Relaxed point defects in DyGaO3 (Pnma)

Each is one defect in a periodic cell, named by the atoms that it adds and removes. Nearby atoms may have rearranged, and its site needn't be the most stable one. Unless it was free, the lattice is the bulk crystal's, which may come from another functional.

Ga in place of one Dy atom (Dy15Ga17O48, charge -1, atomic moments summing to 0.8 μB), loosely relaxed in r2SCAN:
80
Lattice="0 0 10.4876 -5.5326 -7.5368 5.2438 5.5326 -7.5368 5.2438" pbc="T T T"
Dy -0.373 -1.899 2.711
O 1.087 -3.389 3.634
O -1.651 -3.326 4.179
O -0.208 -5.652 4.68
Ga -0.007 -3.766 5.24
Ga -5.473 -7.498 5.274
Dy 3.155 -5.652 5.318
Dy -2.399 -5.652 5.369
O 0.2 -1.889 5.813
O -3.729 -7.278 6.129
O 1.692 -7.114 6.254
O 1.692 -4.191 6.255
O -1.07 -7.14 6.837
O -1.069 -4.165 6.838
O 4.458 -7.093 6.88
O -2.567 -9.446 7.319
O 2.963 -9.417 7.279
Dy 0.354 -5.653 7.755
Ga -2.851 -7.495 7.853
Ga 2.747 -7.548 7.868
Ga 2.749 -3.758 7.867
Dy -0.39 -9.404 7.962
Dy -0.39 -1.9 7.962
O -2.875 -5.652 8.396
O 2.556 -5.652 8.425
O 1.077 -10.892 8.843
O -4.399 -8.065 8.922
O 1.087 -7.953 8.886
O 1.088 -3.352 8.886
O 3.86 -7.958 9.449
O -1.663 -10.929 9.475
O -1.678 -7.953 9.455
O -1.679 -3.352 9.456
O -0.167 -13.188 9.916
O -0.179 -5.652 9.918
Dy -3.13 -9.445 10.365
Dy 2.397 -9.437 10.401
Ga -5.516 -7.539 10.442
Ga 0.059 -11.341 10.517
Ga -0.012 -7.538 10.481
Dy -2.392 -5.651 10.523
Ga -0.013 -3.766 10.48
Dy 3.123 -5.652 10.58
O 0.178 -9.422 11.039
O 0.178 -1.882 11.038
O 1.803 -11.563 11.374
O -3.863 -7.096 11.485
O 1.669 -7.122 11.504
O 1.668 -4.182 11.505
O 4.446 -7.095 12.04
O -1.074 -11.749 12.124
O -1.093 -7.117 12.074
O -1.094 -4.187 12.075
O -2.569 -9.425 12.522
O 2.965 -9.396 12.563
Dy 0.367 -5.653 13.016
Ga -0.031 -13.189 13.084
Ga 2.681 -11.346 13.098
Ga -2.773 -7.536 13.09
Ga 2.779 -7.528 13.095
Dy -0.373 -9.406 13.199
O -2.958 -5.653 13.683
O 2.584 -5.652 13.653
O -4.454 -7.949 14.086
O 1.088 -7.915 14.121
O 1.132 -10.778 14.166
O -1.673 -10.884 14.693
O -1.651 -7.978 14.665
O 3.869 -7.912 14.718
O -0.233 -13.189 15.033
Dy -3.136 -9.404 15.644
Dy 2.403 -9.397 15.61
Ga 0.015 -11.301 15.687
Ga -0.006 -7.538 15.727
O 0.199 -9.415 16.3
O 1.668 -11.745 16.731
O -1.088 -11.747 17.285
Dy 0.383 -13.19 18.247
Ga -2.756 -11.313 18.342
Ga 2.759 -11.306 18.338
